Relaxed crystal structures

LaMgIrIn4 (P4/mmm), relaxed in r2SCAN:
{"group": "P4/mmm", "cell": {"a": 4.725, "c": 7.545}, "sites": [["La", "1a", 0, 0, 0], ["Ir", "1b", 0, 0, 0.5], ["Mg", "1c", 0.5, 0.5, 0], ["In", "4i", 0, 0.5, 0.3047]]}

SrCoZnIn4 (P4/mmm), relaxed in r2SCAN:
{"group": "P4/mmm", "cell": {"a": 4.594, "c": 7.626}, "sites": [["Sr", "1a", 0, 0, 0], ["Co", "1b", 0, 0, 0.5], ["Zn", "1c", 0.5, 0.5, 0], ["In", "4i", 0, 0.5, 0.3096]]}

YbIrIn5 (P4/mmm), relaxed in r2SCAN:
{"group": "P4/mmm", "cell": {"a": 4.635, "c": 7.448}, "sites": [["Yb", "1a", 0, 0, 0], ["Ir", "1b", 0, 0, 0.5], ["In", "1c", 0.5, 0.5, 0], ["In", "4i", 0, 0.5, 0.2996]]}

KIrIn5 (P4/mmm), relaxed in r2SCAN:
{"group": "P4/mmm", "cell": {"a": 4.727, "c": 7.736}, "sites": [["K", "1a", 0, 0, 0], ["Ir", "1b", 0, 0, 0.5], ["In", "1c", 0.5, 0.5, 0], ["In", "4i", 0, 0.5, 0.3084]]}

LiLaIrIn4 (P4/mmm), relaxed in r2SCAN:
{"group": "P4/mmm", "cell": {"a": 4.698, "c": 7.59}, "sites": [["La", "1a", 0, 0, 0], ["Ir", "1b", 0, 0, 0.5], ["Li", "1c", 0.5, 0.5, 0], ["In", "4i", 0, 0.5, 0.3048]]}

SrCoIn4Sn (P4/mmm), no spin, relaxed in r2SCAN:
{"group": "P4/mmm", "cell": {"a": 4.625, "c": 7.769}, "sites": [["Sr", "1a", 0, 0, 0], ["Co", "1b", 0, 0, 0.5], ["Sn", "1c", 0.5, 0.5, 0], ["In", "4i", 0, 0.5, 0.3156]]}

CeMgCoIn4 (P4/mmm), relaxed in r2SCAN:
{"group": "P4/mmm", "cell": {"a": 4.671, "c": 7.346}, "sites": [["Ce", "1a", 0, 0, 0], ["Co", "1b", 0, 0, 0.5], ["Mg", "1c", 0.5, 0.5, 0], ["In", "4i", 0, 0.5, 0.3047]]}
